Relaxed crystal structures

La2NiGaSi2 (Pmm2), relaxed in r2SCAN:
{"group": "Pmm2", "cell": {"a": 4.397, "b": 4.118, "c": 7.197}, "sites": [["La", "1a", 0, 0, 0.333], ["La", "1b", 0, 0.5, 0.8479], ["Ni", "1c", 0.5, 0, 0.0126], ["Si", "1d", 0.5, 0.5, 0.1618], ["Ga", "1d", 0.5, 0.5, 0.5048], ["Si", "1c", 0.5, 0, 0.693]]}
